Relaxed surfaces of Zr5RuSb2 (I4/mcm)

Miller indices refer to the conventional cell with roughly a = 11.1 Å, c = 5.7 Å. A slab's termination, or an adsorbate's site, needn't be the most stable one. Unless it was free, the lattice is the bulk crystal's, which may come from another functional.

A (100) slab (4 Ru, 8 Sb and 20 Zr atoms), relaxed in r2SCAN:
32
Lattice="5.6494 0 0 0 11.0887 0 0 0 25.1014" pbc="T T F"
Zr 0 0.868 7.73
Zr 2.825 10.22 7.73
Sb 0 3.701 7.927
Sb 2.825 7.388 7.927
Zr 2.825 2.317 8.954
Zr 0 8.772 8.954
Ru 1.412 0 9.624
Ru 4.237 0 9.624
Zr 1.412 5.544 9.725
Zr 4.237 5.544 9.725
Zr 0 2.289 10.676
Zr 2.825 8.8 10.676
Sb 2.825 3.749 11.543
Sb 0 7.339 11.543
Zr 2.825 0.804 12.112
Zr 0 10.285 12.112
Zr 0 4.74 12.989
Zr 2.825 6.348 12.989
Sb 0 1.795 13.559
Sb 2.825 9.294 13.559
Zr 2.825 3.255 14.426
Zr 0 7.833 14.426
Zr 1.412 0 15.376
Zr 4.237 0 15.376
Ru 1.412 5.544 15.477
Ru 4.237 5.544 15.477
Zr 0 3.227 16.147
Zr 2.825 7.861 16.147
Sb 2.825 1.843 17.175
Sb 0 9.245 17.175
Zr 2.825 4.676 17.372
Zr 0 6.413 17.372

A (110) slab (4 Ru, 8 Sb and 20 Zr atoms), relaxed in r2SCAN with the first 13 atoms held:
32
Lattice="5.6494 0 0 2.8247 7.8409 0 0 0 28.9465" pbc="T T F"
Zr 5.649 1.037 11.87
Zr 5.649 6.804 11.87
Sb 2.825 1.367 13.606
Zr 1.412 3.92 13.606
Zr 4.237 3.92 13.606
Sb 2.825 6.473 13.606
Zr 5.649 1.037 15.341
Zr 5.649 6.804 15.341
Sb 5.649 3.92 16.159
Zr 2.825 2.185 16.489
Zr 2.825 5.656 16.489
Ru 1.412 0 17.526
Ru 4.237 0 17.526
Zr 2.825 1.005 7.591
Zr 2.825 6.836 7.591
Sb 2.825 3.92 8.061
Zr 5.649 2.174 8.816
Zr 5.649 5.667 8.816
Ru 1.412 0 9.423
Ru 4.237 0 9.423
Zr 2.825 2.247 10.718
Zr 2.825 5.594 10.718
Sb 5.649 3.92 11.104
Zr 5.649 2.128 18.563
Zr 5.649 5.713 18.563
Sb 2.825 3.92 18.822
Zr 2.825 1.078 19.878
Zr 2.825 6.762 19.878
Zr 4.257 3.92 21.268
Zr 7.041 3.92 21.268
Sb 5.649 1.38 21.466
Sb 5.649 6.461 21.466

A (310) slab (6 Ru, 12 Sb and 30 Zr atoms), relaxed in r2SCAN with the first 23 atoms held:
48
Lattice="5.6494 0 0 2.8247 17.5328 0 0 0 27.3264" pbc="T T F"
Zr 5.649 6.964 11.483
Zr 5.649 15.931 11.886
Zr 2.825 8.504 11.997
Zr 1.412 1.753 12.148
Zr 4.237 1.753 12.148
Zr 5.649 12.536 12.3
Zr 2.825 5.108 12.411
Zr 2.825 14.076 12.813
Sb 2.825 17.003 13.29
Sb 2.825 11.131 13.371
Ru 1.412 7.013 13.902
Ru 4.237 7.013 13.902
Zr 5.649 9.431 13.852
Zr 5.649 4.595 13.951
Sb 2.825 2.895 14.432
Sb 5.649 14.556 14.513
Zr 5.649 17.483 14.99
Zr 2.825 8.918 15.392
Zr 5.649 1.491 15.503
Zr 4.237 12.273 15.655
Zr 7.062 12.273 15.655
Zr 2.825 5.523 15.807
Zr 2.825 15.628 15.918
Sb 2.825 11.048 7.368
Zr 2.825 13.776 8.192
Zr 5.649 15.496 8.696
Zr 1.467 8.875 8.796
Zr 4.183 8.875 8.796
Zr 5.649 12.005 8.86
Sb 2.825 0.618 9.802
Sb 2.825 6.489 9.785
Ru 4.236 14.118 10.242
Ru 7.063 14.118 10.242
Zr 2.825 16.516 10.341
Zr 2.825 11.488 10.444
Sb 5.649 9.938 10.982
Sb 5.649 4.071 11.053
Zr 5.649 7.083 16.131
Sb 5.649 9.896 16.795
Sb 5.649 4.227 17.072
Zr 2.825 2.263 17.238
Zr 5.649 15.038 17.477
Ru 4.233 17.493 17.676
Ru 7.066 17.493 17.676
Sb 2.825 13.369 17.993
Zr 5.649 1.781 18.799
Zr 2.825 15.954 19.155
Zr 2.825 0.17 19.743

A (210) slab (10 Ru, 20 Sb and 50 Zr atoms), relaxed in r2SCAN with the first 45 atoms held:
80
Lattice="5.6494 0 0 0 24.7951 0 0 0 30.6059" pbc="T T F"
Sb 0 4.902 12.459
Zr 2.825 20.571 12.462
Zr 2.825 23.991 12.532
Zr 2.825 12.476 12.973
Sb 0 10.725 13.209
Zr 0 22.023 13.188
Zr 1.412 2.48 13.266
Zr 4.237 2.48 13.266
Zr 0 7.732 13.345
Ru 1.412 14.877 13.266
Ru 4.237 14.877 13.266
Sb 0 19.029 13.324
Zr 2.825 17.278 13.559
Zr 2.825 5.764 14.001
Sb 0 0.057 14.074
Zr 2.825 9.184 14.071
Zr 0 13.132 14.941
Sb 2.825 22.258 14.939
Zr 0 16.552 15.011
Zr 0 5.038 15.453
Sb 2.825 3.287 15.688
Ru 1.412 7.439 15.746
Ru 4.237 7.439 15.746
Zr 2.825 14.584 15.667
Zr 1.412 19.836 15.746
Zr 4.237 19.836 15.746
Zr 2.825 0.293 15.824
Sb 2.825 11.59 15.803
Zr 0 9.839 16.039
Zr 0 23.12 16.48
Zr 0 1.745 16.55
Sb 2.825 17.414 16.553
Zr 2.825 5.694 17.421
Sb 0 14.82 17.418
Zr 2.825 9.114 17.491
Zr 2.825 22.394 17.932
Zr 0 7.146 18.147
Ru 1.412 0 18.225
Ru 4.237 0 18.225
Zr 1.412 12.398 18.225
Zr 4.237 12.398 18.225
Sb 0 20.643 18.168
Sb 0 4.152 18.283
Zr 0 17.65 18.304
Zr 2.825 2.401 18.518
Sb 0 19.806 7.358
Zr 1.363 17.46 8.469
Zr 4.286 17.46 8.469
Zr 0 22.374 8.585
Zr 2.825 20.527 8.991
Sb 0 14.966 9.081
Zr 2.825 24.005 9.316
Sb 2.825 12.319 9.977
Zr 0 19.782 10.47
Ru 1.412 22.43 10.663
Ru 4.238 22.43 10.663
Sb 2.825 1.686 10.783
Zr 2.825 15.134 10.759
Sb 2.825 18.17 10.796
Zr 1.455 9.938 10.913
Zr 4.194 9.938 10.913
Zr 0 24.792 11.091
Zr 0 13.119 11.375
Sb 2.825 7.464 11.608
Zr 0 16.561 11.622
Zr 2.825 15.696 18.916
Sb 0 9.89 19.027
Zr 2.825 19.221 19.04
Zr 0 1.5 19.821
Zr 0 23.035 19.802
Zr 0 14.834 20.381
Zr 2.825 24.628 20.413
Sb 2.825 13.183 20.714
Ru 1.401 17.117 20.752
Ru 4.248 17.117 20.752
Zr 0 19.863 20.952
Sb 2.825 21.688 21.002
Zr 2.825 18.929 22.099
Zr 2.825 15.633 22.223
Zr 0 17.535 22.854

A (110) slab (8 Ru, 16 Sb and 40 Zr atoms), relaxed in r2SCAN:
64
Lattice="5.6494 0 0 0 15.6818 0 0 0 30.6818" pbc="T T F"
Sb 0 1.312 7.421
Sb 0 6.529 7.421
Zr 1.351 3.92 7.693
Zr 4.298 3.92 7.693
Zr 2.825 1.102 9.135
Zr 2.825 6.739 9.135
Zr 0 8.792 9.279
Zr 0 14.731 9.279
Sb 0 11.761 9.831
Sb 2.825 3.92 10.141
Zr 0 2.229 10.402
Zr 0 5.612 10.402
Zr 2.825 9.942 10.568
Zr 2.825 13.58 10.568
Ru 1.412 7.848 11.181
Ru 4.237 7.848 11.181
Ru 1.412 15.675 11.181
Ru 4.237 15.675 11.181
Zr 0 10.029 12.43
Zr 0 13.494 12.43
Zr 2.825 2.124 12.493
Zr 2.825 5.717 12.493
Sb 0 3.92 12.798
Sb 2.825 11.761 12.833
Zr 0 1.047 13.635
Zr 0 6.794 13.635
Zr 2.825 8.881 13.646
Zr 2.825 14.642 13.646
Zr 1.413 3.92 15.331
Zr 4.237 3.92 15.331
Sb 0 9.208 15.308
Sb 0 14.315 15.308
Sb 2.825 1.367 15.374
Sb 2.825 6.474 15.374
Zr 1.412 11.761 15.351
Zr 4.237 11.761 15.351
Zr 0 1.04 17.036
Zr 0 6.801 17.036
Zr 2.825 8.888 17.047
Zr 2.825 14.635 17.047
Sb 0 3.92 17.849
Sb 2.825 11.761 17.883
Zr 0 9.965 18.188
Zr 0 13.558 18.188
Zr 2.825 2.188 18.251
Zr 2.825 5.653 18.251
Ru 1.413 0.007 19.5
Ru 4.237 0.007 19.5
Ru 1.413 7.834 19.5
Ru 4.237 7.834 19.5
Zr 0 2.101 20.114
Zr 0 5.74 20.114
Zr 2.825 10.07 20.28
Zr 2.825 13.453 20.28
Sb 0 11.761 20.541
Sb 2.825 3.92 20.85
Zr 2.825 0.951 21.403
Zr 2.825 6.89 21.403
Zr 0 8.943 21.547
Zr 0 14.579 21.547
Zr 1.474 11.761 22.989
Zr 4.176 11.761 22.989
Sb 2.825 9.153 23.261
Sb 2.825 14.37 23.261
